Crystal record: FrVTe2 (C2/c)

The starting structure is a guess, made by putting other elements into another crystal's structure, with its cell estimated from like compounds, by learned potentials and a fit to DFT's volumes.

Our DFT code relaxed the cell in HSE06, with our DFT code's soft PAW datasets, plane waves to 480 eV, Gaussian smearing of 0.02 eV, and energies, forces and stresses corrected to twice the k-points along each axis by r2SCAN's change. A copy was also relaxed with PBEsol (our DFT code).

Computing times, on virtual CPUs of a shared AMD EPYC server
Method | k-points | One run
HSE06 (our DFT code) | 3×3×4 | 1.7 min on 6 CPUs
HSE06 (VASP) | 2×2×2 | not given
PBEsol (our DFT code) | 6×6×7 | 79 s on 8 CPUs
r2SCAN (our DFT code) | 6×6×7 | 2.5 min on 8 CPUs
r2SCAN+D3(BJ)-ATM (our DFT code) | 6×6×7 | 3.7 min on 2 CPUs
B1WC (VASP) | 2×2×3 | not given
One run is the wall time to compute the 8-atom cell from scratch, at fixed geometry with those k-points, plus any analysis of its bands, orbitals and charges, which differs between methods. Semilocal runs correct the energies, forces and stresses of HSE06 (our DFT code) and HSE06 (VASP) for a coarse k-mesh, and a single run's time leaves them out.

Bulk FrVTe2 was computed with parallel spins. At its relaxed geometry under PBEsol, one antiparallel start ends within 15 meV per magnetic atom, so the true order is left open. That test may not hold for HSE06, which finds much larger moments.

{"space_group": "C2/c (No. 15)", "abc_angstrom": [8.582, 13.892, 6.347], "angles": [90, 111.57, 90], "sites": [["V", "4e", 0, 0.4981, 0.25], ["Te", "8f", 0.3125, 0.1054, 0.4027], ["Fr", "4e", 0, 0.1414, 0.75]]}

Fr has 8 Te at 4.05 to 4.24 Å.

Property | Method and value
Formation energy (eV/atom) | HSE06 gives −0.890, PBEsol gives −0.511